Relaxed structures from a DFT study of these cases:
- an O vacancy with added 2 H near the interface of amorphous Al2O3 on amorphous InGaZnO4
- an O vacancy near the interface of amorphous Al2O3 on amorphous InGaZnO4

They can include metastable forms and reference structures, such as a clean host or a free molecule. Learned potentials proposed many of the starting structures, and made any amorphous part.

A periodic cell (Al52Ga20H2In20O157Zn20, charge +2), relaxed in r2SCAN:
271
Lattice="11 0 0 0 11 0 0 0 25.6374" pbc="T T T"
O 7.571 9.492 0.226
O 0.268 9.921 0.243
Ga 8.303 3.754 0.303
In 2.578 3.955 0.506
Zn 6.94 0.262 0.683
Zn 3.543 0.544 0.674
O 5.692 7.2 0.656
Ga 5.695 5.314 1.069
O 8.971 5.332 1.081
In 10.948 6.145 1.149
In 3.571 7.522 1.098
O 1.385 7.726 1.144
In 9.403 9.089 1.052
O 5.847 3.242 1.171
O 3.842 5.389 1.348
O 9.088 2.669 1.61
Zn 10.992 2.902 1.633
O 3.323 9.847 1.644
O 0.411 0.975 1.743
O 3.083 2.196 1.66
Zn 1.446 9.646 1.845
O 0.93 4.487 2.179
O 5.823 0.295 2.37
O 9.622 7.545 2.541
O 8.782 10.604 2.472
Ga 5.775 2.13 2.563
O 6.395 5.583 2.865
Zn 8.442 5.811 2.926
Ga 10.356 0.319 3.078
O 4.283 7.724 3.111
Ga 2.829 2.025 3.455
Zn 8.842 2.897 3.5
O 0.378 9.736 3.507
In 4.25 9.906 3.531
O 1.031 6.729 3.734
O 7.138 2.132 3.822
O 4.581 2.71 3.886
Zn 4.962 4.721 3.936
Ga 1.327 4.888 3.971
Ga 10.703 7.986 3.98
In 7.361 10.934 4.116
O 2.904 0.398 4.289
O 9.349 4.57 4.258
Zn 2.852 7.137 4.273
In 6.027 7.342 4.291
O 1.618 3.028 4.359
O 10.092 1.469 4.492
O 6.004 9.409 4.505
O 3.196 5.21 4.588
O 7.91 6.926 5.04
Zn 1.55 10.162 5.048
O 2.924 8.832 5.171
Ga 5.741 2.463 5.459
O 6.154 4.281 5.526
O 8.716 10.071 5.515
Zn 0.112 2.968 5.639
O 10.64 8.153 5.789
O 6.593 0.931 5.923
O 0.842 4.924 5.921
In 8.272 5.014 5.956
O 5.06 6.845 6.141
In 2.786 4.087 6.395
In 9.769 0.547 6.475
O 4.154 2.383 6.57
In 8.64 8.249 6.609
Zn 0.265 6.554 6.727
O 0.827 10.742 6.774
In 3.861 8.284 6.949
Zn 2.748 0.941 6.956
O 9.733 2.631 7.028
O 1.507 2.535 7.152
Zn 5.659 5.38 7.32
O 4.191 10.401 7.287
O 9.386 6.324 7.41
In 6.372 10.835 7.621
O 1.709 7.668 7.688
O 7.426 4.417 7.787
O 7.04 8.854 7.885
Ga 0.804 9.295 7.947
O 8.427 0.423 8.136
O 4.005 4.522 8.109
In 8.092 2.557 8.503
Ga 4.387 2.66 8.502
O 6.064 1.841 8.614
In 0.224 3.045 8.743
O 10.12 9.048 8.693
O 3.267 1.165 9.044
Zn 8.523 5.503 9.023
O 4.158 8.345 9.067
O 5.916 6.102 9.24
Ga 3.856 10.269 9.154
O 1.963 9.756 9.426
O 10.889 1.143 9.552
O 9.457 3.825 9.65
Zn 2.249 7.61 9.63
In 6.25 8.119 9.673
Zn 1.596 0.562 10.041
O 1.678 3.859 10.001
O 5.571 10.415 9.991
In 9.31 10.926 9.989
Ga 4.614 5.184 10.124
Ga 9.929 7.908 10.187
O 8.297 7.02 10.255
O 4.526 3.32 10.355
Zn 6.086 1.435 10.549
O 8.046 1.541 10.566
O 0.498 7.071 10.661
O 3.199 6.339 10.753
Ga 2.87 2.937 11.173
O 9.559 9.374 11.325
In 1.155 5.223 11.579
O 2.184 1.323 11.688
In 9.215 2.804 11.724
O 5.732 8.367 11.932
O 5.447 5.682 11.984
Zn 7.536 6.202 11.973
Zn 4.99 10.35 12.011
Ga 4.301 7.123 12.068
O 5.264 1.257 12.236
O 10.977 3.599 12.305
O 8.148 4.48 12.413
H 0.513 7.818 12.395
O 2.814 4.159 12.527
O 10.127 0.951 12.748
Ga 0.932 1.189 13.018
Ga 9.55 9.011 13.136
Ga 3.013 9.662 13.096
O 8.166 7.739 13.214
O 0.266 8.179 13.275
Zn 4.401 4.567 13.396
O 3.258 7.699 13.428
O 0.62 5.597 13.621
Ga 6.021 1.909 13.722
Ga 6.575 8.455 13.738
O 7.861 2.124 13.784
O 1.603 10.618 13.868
O 5.931 3.725 14.086
Al 0.107 3.963 14.101
Al 7.787 4.014 14.073
O 6.352 10.217 14.08
O 0.967 2.404 14.349
Al 0.603 6.983 14.624
O 9.55 9.912 14.699
In 9.38 1.043 14.816
O 9.459 3.795 14.862
O 7.457 5.568 15.007
O 4.12 5.682 15.207
O 5.667 7.607 15.192
O 3.388 9.395 15.201
Al 3.677 7.478 15.273
O 5.376 1.393 15.418
O 2.008 6.84 15.636
H 4.219 9.739 15.605
Al 1.923 10.446 15.623
O 10.216 7.232 15.654
Al 6.32 10.922 15.7
O 3.11 3.387 15.794
Al 5.816 5.642 15.784
O 0.726 4.271 15.98
Al 2.465 5.051 16.018
Al 8.632 6.479 16.03
Al 1.441 2.515 16.084
Al 9.838 8.959 16.221
O 7.923 0.283 16.289
O 2.268 0.976 16.3
O 8.155 8.22 16.342
O 0.564 9.591 16.343
Al 4.62 2.727 16.409
O 10.551 1.875 16.498
Al 9.775 3.55 16.682
O 5.491 9.742 16.733
O 5.724 4.098 16.771
Al 6.486 8.179 16.909
O 8.054 2.805 17.25
O 8.908 5.136 17.18
O 6.614 6.371 17.336
O 3.959 7.667 17.273
Al 7.256 4.329 17.627
O 2.793 10.159 17.726
Al 7.906 1.157 17.823
O 2.508 5.236 17.791
O 4.302 1.931 17.934
Al 4.237 9.281 17.936
O 1.561 2.594 18.034
Al 1.056 9.588 18.072
Al 2.657 1.052 18.159
Al 2.744 6.873 18.341
O 10.16 9.108 18.407
O 10.33 3.523 18.477
O 6.473 0.507 18.636
Al 10.9 1.797 18.631
Al 1.166 4.317 18.631
O 1.379 7.949 18.557
O 6.679 8.498 18.68
O 0.886 0.206 18.799
O 9.336 0.831 18.785
O 0.114 5.755 18.849
Al 7.187 6.784 19.137
Al 9.452 5.061 19.197
Al 10.694 7.437 19.24
O 7.464 4.762 19.325
O 8.934 6.861 19.284
Al 5.122 1.515 19.484
Al 9.491 10.287 19.623
O 4.557 9.341 19.687
Al 6.385 9.961 19.82
O 3.342 0.895 19.902
O 3.465 6.74 19.946
O 1.882 4.254 20.326
O 0.468 1.921 20.422
O 6.001 2.808 20.448
O 5.95 6.394 20.354
O 8.013 10.136 20.49
Al 0.987 0.204 20.705
Al 6.152 4.628 20.799
Al 4.852 7.756 20.788
O 2.075 9.759 20.834
O 5.584 0.358 20.885
O 9.767 4.731 20.924
O 0.103 7.492 20.968
O 10.47 10.34 21.043
Al 3.757 10.481 20.973
Al 2.949 5.479 21.065
Al 1.298 3.009 21.468
O 6.218 8.779 21.468
O 4.377 4.576 21.636
Al 6.606 1.671 21.828
Al 0.046 5.801 21.802
Al 1.661 8.181 21.767
O 3.608 8.249 22.024
O 1.813 6.291 22.144
Al 7.606 9.62 22.143
O 8.273 2.35 22.247
O 7.193 4.862 22.301
Al 8.882 4.206 22.387
O 1 0.475 22.514
O 2.685 2.471 22.502
O 0.421 3.983 22.622
O 3.869 10.949 22.767
Al 4.139 3.378 22.925
Al 10.615 10.244 22.855
O 6.996 0.11 23.007
O 9.075 9.087 22.988
O 5.608 2.405 23.129
O 9.782 5.954 23.079
Al 2.462 0.866 23.308
O 0.772 8.863 23.27
O 5.03 6.452 23.59
Al 6.585 5.771 23.708
Al 4.143 7.919 23.654
Al 9.28 7.471 23.767
Al 5.356 10.844 23.75
Al 8.713 1.732 23.87
O 10.008 0.539 24.176
O 9.32 3.551 24.204
O 7.581 7.18 24.198
Al 0.11 3.939 24.325
O 5.359 9.137 24.254
O 4.059 3.487 24.692
O 2.831 8.063 24.788
O 2.142 0.532 24.965
Al 5.717 2.66 25.022
Al 1.044 8.406 25.015
O 6.694 4.619 25.095
O 5.2 0.822 25.241
O 7.508 1.965 25.18
O 1.007 5.155 25.207
O 10.271 7.669 25.231
Al 6.556 8.234 25.205
O 0.591 2.583 25.345
Al 0.438 0.751 25.502

A periodic cell (Al52Ga20H2In20O157Zn20, charge +4), relaxed in HSE06:
271
Lattice="11 0 0 0 11 0 0 0 25.6374" pbc="T T T"
O 7.591 9.458 0.242
O 0.273 9.898 0.238
Ga 8.327 3.73 0.281
In 2.619 3.935 0.492
Zn 6.932 0.227 0.612
Zn 3.562 0.518 0.64
O 5.679 7.184 0.613
Ga 5.714 5.307 1.044
In 9.428 9.061 1.026
O 9.006 5.288 1.078
In 10.971 6.108 1.093
In 3.579 7.494 1.078
O 1.402 7.702 1.13
O 5.875 3.225 1.157
O 3.864 5.366 1.355
O 3.091 2.169 1.629
O 9.126 2.634 1.573
Zn 0.026 2.874 1.589
O 3.377 9.81 1.611
O 0.456 0.947 1.736
Zn 1.498 9.656 1.796
O 0.955 4.46 2.162
O 5.871 0.256 2.34
Ga 5.817 2.086 2.519
O 9.679 7.508 2.49
O 8.87 10.534 2.506
O 6.397 5.57 2.849
Zn 8.465 5.79 2.904
Ga 10.43 0.282 3.079
O 4.302 7.709 3.104
Ga 2.846 1.95 3.413
Zn 8.855 2.838 3.444
O 0.472 9.711 3.493
In 4.328 9.885 3.47
O 1.119 6.692 3.722
O 7.161 2.087 3.788
O 4.597 2.647 3.826
Zn 4.957 4.651 3.849
Ga 1.415 4.851 3.921
Ga 10.811 7.96 3.857
In 7.416 10.899 4.054
O 2.938 0.315 4.224
O 9.361 4.487 4.251
Zn 2.902 7.122 4.284
In 6.011 7.302 4.286
O 1.7 2.994 4.361
O 6.073 9.361 4.443
O 10.163 1.407 4.513
O 3.25 5.186 4.614
O 7.912 6.843 4.938
Zn 1.622 10.073 5.059
O 3.021 8.787 5.242
Ga 5.695 2.377 5.398
O 6.112 4.194 5.494
O 8.727 10.098 5.549
Zn 0.056 2.972 5.556
O 10.687 8.119 5.668
O 6.574 0.863 5.832
O 0.861 4.873 5.851
In 8.238 4.95 5.877
In 2.761 3.94 6.321
O 5.182 6.846 6.261
In 8.709 8.186 6.393
In 9.877 0.478 6.508
O 4.112 2.232 6.506
Zn 0.237 6.505 6.539
O 0.952 10.62 6.856
Zn 2.586 0.937 6.995
O 9.739 2.536 7.049
In 3.871 8.187 7.005
O 1.414 2.501 7.114
Zn 5.616 5.146 7.226
O 9.401 6.313 7.32
In 6.524 10.757 7.483
O 4.499 10.069 7.592
O 7.518 4.335 7.693
O 1.837 7.597 7.705
O 7.254 8.825 7.764
O 3.955 4.343 8.07
O 8.509 0.37 8.191
Ga 0.993 9.237 8.161
Ga 4.397 2.533 8.445
In 8.056 2.478 8.466
O 6.076 1.709 8.553
In 0.145 3.067 8.689
O 10.291 9.095 8.825
O 3.273 1.1 8.894
Zn 8.679 5.414 8.937
O 5.899 5.78 9.106
Zn 1.714 6.333 9.18
In 6.526 7.681 9.223
Ga 4.009 10.237 9.379
O 2.135 9.808 9.536
O 1.355 4.443 9.562
O 9.342 3.726 9.673
O 4.624 8.347 9.669
O 10.938 1.254 9.765
Zn 1.715 0.704 9.996
Ga 4.561 5.07 10.122
In 9.38 10.953 10.072
O 8.301 6.986 10.179
Ga 9.964 7.906 10.236
O 4.611 3.192 10.38
O 0.317 6.782 10.537
Zn 6.05 1.519 10.612
O 7.984 1.5 10.635
O 3.127 6.191 10.589
O 5.204 10.802 10.625
H 2.188 9.044 10.939
Ga 4.207 7.594 11.345
O 9.623 9.36 11.39
In 1.205 5.09 11.585
In 9.116 2.882 11.698
O 2.215 1.329 11.757
Ga 3.551 2.578 11.842
O 5.406 6.048 11.763
O 2.628 8.735 11.783
Zn 7.462 6.291 11.953
O 0.038 3.443 12.295
O 8.217 4.616 12.425
O 2.979 4.158 12.504
Zn 5.144 10.545 12.523
O 4.983 1.623 12.591
O 5.048 8.575 12.67
O 9.998 1.082 12.8
Ga 0.742 1.647 12.798
O 7.966 7.885 13.139
Ga 9.513 8.927 13.182
Zn 4.46 5.096 13.258
Ga 1.869 9.104 13.374
O 0.285 8.183 13.505
O 0.564 5.554 13.578
O 7.737 2.316 13.83
Ga 6.413 8.507 13.904
Ga 5.925 2.293 13.99
O 1.232 10.742 14.028
O 5.94 4.144 14.139
Al 7.887 4.189 14.094
Al 0.13 3.972 14.19
O 6.315 10.35 14.154
H 0.291 10.521 14.246
O 1.097 2.493 14.342
Al 0.483 6.866 14.701
O 9.635 9.984 14.67
In 9.24 1.135 14.839
O 9.487 3.785 14.875
O 3.032 9.101 14.857
O 7.583 5.69 15.052
O 4.121 5.795 15.163
O 5.673 7.619 15.375
O 2.004 6.788 15.543
O 5.37 1.561 15.578
Al 3.695 7.537 15.565
Al 5.87 5.588 15.657
Al 6.211 0.004 15.795
O 10.168 7.213 15.78
Al 2.077 10.37 15.817
O 3.123 3.441 15.857
O 0.725 4.3 15.998
Al 2.452 5.068 16.038
Al 1.461 2.506 16.096
Al 9.867 8.991 16.206
O 7.862 0.349 16.283
O 2.348 0.996 16.31
Al 8.565 6.552 16.281
O 10.559 1.891 16.442
O 8.177 8.362 16.376
O 0.556 9.619 16.394
Al 4.575 2.831 16.589
Al 9.789 3.543 16.723
O 5.729 4.183 16.82
O 5.494 9.753 16.803
Al 6.535 8.238 16.983
O 8.957 5.103 17.245
O 8.053 2.819 17.272
O 6.812 6.404 17.347
O 3.912 7.669 17.364
O 2.77 10.094 17.6
Al 7.282 4.358 17.669
O 2.502 5.258 17.806
Al 7.899 1.173 17.853
O 1.559 2.594 18.032
Al 4.244 9.304 17.961
O 4.271 2.001 18.064
Al 1.007 9.567 18.125
Al 2.648 1.074 18.202
O 10.355 3.502 18.504
Al 2.724 6.857 18.451
O 10.187 9.107 18.491
O 1.377 7.941 18.601
O 6.464 0.52 18.656
Al 10.918 1.79 18.669
Al 1.178 4.31 18.663
O 6.691 8.485 18.745
O 0.94 0.214 18.796
O 9.359 0.817 18.765
O 0.139 5.742 18.9
Al 9.475 5.042 19.227
Al 7.218 6.779 19.193
O 8.961 6.848 19.287
Al 10.702 7.425 19.29
O 7.478 4.755 19.367
Al 5.121 1.489 19.558
O 4.551 9.325 19.698
Al 9.487 10.295 19.653
O 3.348 0.801 19.914
Al 6.381 9.957 19.864
O 3.489 6.718 20.01
O 1.921 4.236 20.339
O 0.502 1.909 20.428
O 5.967 6.377 20.378
O 6.015 2.792 20.479
O 8.013 10.156 20.51
Al 1.004 0.192 20.722
Al 6.167 4.609 20.827
Al 4.883 7.736 20.827
O 2.038 9.716 20.818
O 5.603 0.342 20.922
O 9.783 4.712 20.945
O 0.098 7.467 21.011
Al 3.73 10.383 21.017
Al 2.971 5.453 21.116
O 10.47 10.363 21.058
Al 1.327 2.995 21.479
O 6.237 8.78 21.475
O 4.398 4.549 21.661
Al 6.641 1.66 21.838
Al 0.064 5.775 21.826
Al 1.65 8.163 21.785
O 3.626 8.322 22.017
O 8.294 2.345 22.247
O 1.834 6.293 22.163
Al 7.626 9.619 22.158
O 7.205 4.848 22.318
Al 8.89 4.2 22.403
O 1.018 0.463 22.515
O 2.704 2.45 22.509
O 0.463 3.983 22.619
O 3.871 10.936 22.773
Al 4.165 3.339 22.927
Al 10.626 10.235 22.863
O 7.037 0.108 23.023
O 9.093 9.07 22.986
O 5.623 2.361 23.137
O 9.792 5.925 23.093
Al 2.472 0.851 23.312
O 0.784 8.86 23.275
O 5.06 6.502 23.512
Al 4.163 7.958 23.647
Al 6.59 5.779 23.702
Al 5.376 10.864 23.722
Al 9.296 7.453 23.757
Al 8.73 1.712 23.86
O 10.02 0.518 24.171
O 9.348 3.529 24.197
O 7.598 7.175 24.194
O 5.385 9.16 24.25
Al 0.135 3.903 24.314
O 4.09 3.48 24.686
O 2.848 8.048 24.779
O 2.148 0.492 24.959
Al 5.742 2.65 25.015
Al 1.061 8.391 25.007
O 6.704 4.625 25.09
O 5.221 0.816 25.23
O 7.527 1.962 25.166
O 1.042 5.103 25.203
O 10.296 7.645 25.214
Al 6.566 8.228 25.189
O 0.609 2.543 25.319
Al 0.449 0.724 25.487

A periodic cell (Al52Ga20H2In20O157Zn20, charge +2), relaxed in HSE06:
271
Lattice="11 0 0 0 11 0 0 0 25.6374" pbc="T T T"
O 7.578 9.467 0.225
O 0.263 9.908 0.234
Ga 8.312 3.747 0.304
In 2.599 3.952 0.498
O 5.7 7.195 0.643
Zn 6.928 0.234 0.659
Zn 3.549 0.55 0.673
In 9.407 9.072 1.039
Ga 5.698 5.312 1.06
O 8.998 5.314 1.087
In 10.964 6.132 1.148
In 3.583 7.516 1.062
O 1.398 7.712 1.126
O 5.855 3.229 1.172
O 3.847 5.393 1.316
O 9.089 2.67 1.616
Zn 10.998 2.889 1.614
O 3.338 9.833 1.615
O 0.407 0.957 1.733
O 3.074 2.208 1.656
Zn 1.46 9.647 1.817
O 0.93 4.47 2.197
O 5.837 0.295 2.353
O 9.652 7.536 2.519
O 8.801 10.57 2.48
Ga 5.806 2.12 2.565
O 6.386 5.572 2.858
Zn 8.452 5.798 2.925
Ga 10.365 0.299 3.072
O 4.29 7.709 3.073
Ga 2.845 2.02 3.447
Zn 8.851 2.864 3.508
O 0.405 9.728 3.491
In 4.264 9.889 3.487
O 1.049 6.706 3.729
O 7.148 2.095 3.841
O 4.599 2.686 3.885
Zn 4.976 4.692 3.943
Ga 10.741 7.981 3.941
Ga 1.353 4.868 3.976
In 7.363 10.914 4.104
O 2.929 0.376 4.219
Zn 2.868 7.121 4.235
O 9.322 4.543 4.274
In 6.015 7.333 4.261
O 1.659 3.013 4.395
O 6.015 9.388 4.438
O 10.123 1.454 4.489
O 3.212 5.193 4.601
O 7.888 6.9 4.995
Zn 1.59 10.173 5.021
O 2.947 8.823 5.123
Ga 5.729 2.429 5.468
O 6.147 4.246 5.538
O 8.72 10.081 5.496
Zn 0.125 2.968 5.66
O 10.619 8.134 5.742
O 6.554 0.887 5.926
O 0.862 4.91 5.918
In 8.243 5.011 5.941
O 5.065 6.847 6.122
In 2.797 4.064 6.397
In 9.774 0.532 6.46
In 8.632 8.232 6.524
O 4.159 2.37 6.606
Zn 0.253 6.548 6.69
O 0.844 10.743 6.748
In 3.853 8.283 6.903
Zn 2.742 0.946 7.023
O 9.759 2.586 7.052
O 1.526 2.554 7.209
Zn 5.654 5.373 7.307
O 4.147 10.385 7.268
O 9.369 6.321 7.363
O 1.725 7.687 7.609
In 6.382 10.809 7.627
O 7.437 4.399 7.777
O 7.05 8.817 7.785
Ga 0.828 9.301 7.918
O 8.434 0.42 8.125
O 4.013 4.506 8.116
In 8.089 2.539 8.513
Ga 4.427 2.649 8.535
O 10.135 9.079 8.64
O 6.086 1.837 8.676
In 0.217 3.003 8.772
Zn 8.554 5.493 8.987
O 4.141 8.297 9.037
O 3.309 1.145 9.111
Ga 3.874 10.225 9.124
O 5.905 6.112 9.235
O 1.984 9.727 9.409
Zn 2.241 7.527 9.546
O 10.934 1.109 9.567
O 9.447 3.788 9.647
In 6.251 8.129 9.576
O 5.668 10.323 9.782
In 9.354 10.896 9.942
Zn 1.616 0.487 10.098
O 1.652 3.852 10.063
Ga 4.595 5.198 10.095
Ga 9.944 7.903 10.097
O 8.289 7.05 10.199
O 0.437 6.894 10.323
O 4.488 3.357 10.383
Zn 6.143 1.157 10.566
O 8.083 1.458 10.588
O 3.157 6.291 10.771
Ga 2.862 2.885 11.112
O 9.727 9.353 11.279
In 1.007 5.274 11.502
O 2.156 1.325 11.715
In 9.166 2.785 11.758
Zn 7.578 6.218 11.926
O 5.434 5.727 11.959
Ga 4.29 7.166 12.025
O 5.638 8.463 12.018
H 3.237 9.83 12.169
O 5.251 1.151 12.255
O 10.892 3.689 12.292
O 8.103 4.481 12.391
Zn 4.924 10.297 12.54
O 2.897 3.954 12.676
O 10.144 1.069 12.811
Ga 0.939 1.236 13.092
O 8.216 7.765 13.123
Ga 9.765 8.912 13.066
H 2.391 3.461 13.378
O 3.25 7.499 13.434
O 0.548 8.288 13.367
Ga 2.271 9.185 13.405
Zn 4.49 4.755 13.454
O 0.722 5.593 13.565
Ga 5.998 1.933 13.712
O 7.84 2.139 13.759
Ga 6.643 8.415 13.784
O 1.477 10.765 14.031
O 5.932 3.724 14.059
Al 0.065 4.029 14.091
Al 7.762 4.041 14.065
O 6.237 10.175 14.101
O 1.21 2.637 14.226
Al 0.677 6.973 14.575
O 9.465 9.881 14.565
In 9.297 0.992 14.792
O 9.439 3.885 14.828
O 7.435 5.587 15.012
O 3.119 9.248 15.132
O 5.726 7.617 15.238
O 4.151 5.708 15.253
Al 3.663 7.527 15.332
O 5.335 1.419 15.401
O 10.201 7.196 15.495
O 1.998 6.783 15.676
Al 6.188 10.905 15.725
O 3.112 3.428 15.83
Al 1.959 10.43 15.769
Al 5.828 5.714 15.863
O 0.692 4.288 15.997
Al 8.653 6.451 16.016
Al 9.847 8.925 16.012
Al 1.427 2.544 16.059
Al 2.46 5.068 16.072
O 7.84 0.273 16.238
O 2.26 1.029 16.325
O 10.557 1.909 16.284
Al 4.619 2.755 16.429
O 8.221 8.203 16.36
O 0.442 9.641 16.41
Al 9.799 3.553 16.646
O 5.75 4.114 16.782
O 5.535 9.719 16.824
Al 6.555 8.216 16.971
O 8.08 2.788 17.205
O 8.921 5.13 17.175
O 3.94 7.646 17.282
O 6.645 6.398 17.377
Al 7.292 4.303 17.628
O 2.708 10.149 17.661
Al 7.913 1.141 17.784
O 2.506 5.225 17.835
O 4.296 1.945 17.943
Al 4.174 9.291 17.856
O 1.521 2.599 18.052
Al 0.956 9.573 18.134
Al 2.633 1.072 18.163
Al 2.736 6.871 18.36
O 10.311 3.497 18.468
O 6.492 0.537 18.639
O 1.375 7.934 18.575
O 10.205 9.091 18.636
O 9.36 0.821 18.739
Al 10.912 1.81 18.736
Al 1.168 4.316 18.661
O 6.777 8.495 18.734
O 0.892 0.224 18.846
O 0.116 5.734 18.895
Al 9.46 5.034 19.23
Al 7.218 6.774 19.165
O 7.48 4.725 19.33
O 8.952 6.812 19.338
Al 10.695 7.425 19.308
Al 5.124 1.505 19.482
O 4.552 9.333 19.623
Al 9.485 10.318 19.682
Al 6.385 9.963 19.805
O 3.342 0.872 19.883
O 3.482 6.727 19.951
O 1.901 4.248 20.349
O 5.964 6.377 20.357
O 0.475 1.929 20.48
O 5.994 2.795 20.461
O 7.993 10.21 20.519
Al 0.992 0.2 20.747
Al 4.863 7.757 20.749
Al 6.158 4.613 20.804
O 2.066 9.749 20.846
O 5.567 0.345 20.875
O 9.791 4.685 20.951
O 0.114 7.461 21.024
Al 3.762 10.456 20.954
Al 2.97 5.478 21.078
O 10.447 10.404 21.104
O 6.217 8.785 21.44
Al 1.331 3.015 21.501
O 4.39 4.567 21.65
Al 6.607 1.655 21.825
Al 0.073 5.772 21.832
Al 1.667 8.17 21.785
O 3.628 8.257 22.001
Al 7.598 9.624 22.14
O 1.845 6.287 22.164
O 8.268 2.344 22.253
O 7.194 4.854 22.308
Al 8.876 4.198 22.399
O 1.016 0.468 22.547
O 2.709 2.454 22.514
O 0.473 3.998 22.649
O 3.873 10.933 22.758
Al 4.159 3.365 22.929
Al 10.612 10.245 22.886
O 6.99 0.106 23.005
O 9.065 9.077 22.988
O 5.617 2.386 23.134
O 9.787 5.933 23.089
Al 2.482 0.852 23.318
O 0.77 8.859 23.278
O 5.044 6.459 23.597
Al 4.155 7.923 23.632
Al 6.589 5.764 23.712
Al 5.355 10.842 23.736
Al 9.289 7.461 23.757
Al 8.713 1.728 23.869
O 10.001 0.532 24.183
O 9.328 3.54 24.201
O 7.592 7.167 24.19
O 5.373 9.135 24.24
Al 0.113 3.928 24.335
O 4.076 3.478 24.693
O 2.84 8.058 24.767
O 2.148 0.526 24.973
Al 5.728 2.644 25.024
Al 1.048 8.395 25.011
O 6.706 4.619 25.106
O 5.205 0.811 25.232
O 7.514 1.961 25.179
O 1.016 5.123 25.233
O 10.278 7.657 25.224
Al 6.562 8.22 25.186
O 0.584 2.564 25.338
Al 0.44 0.74 25.495
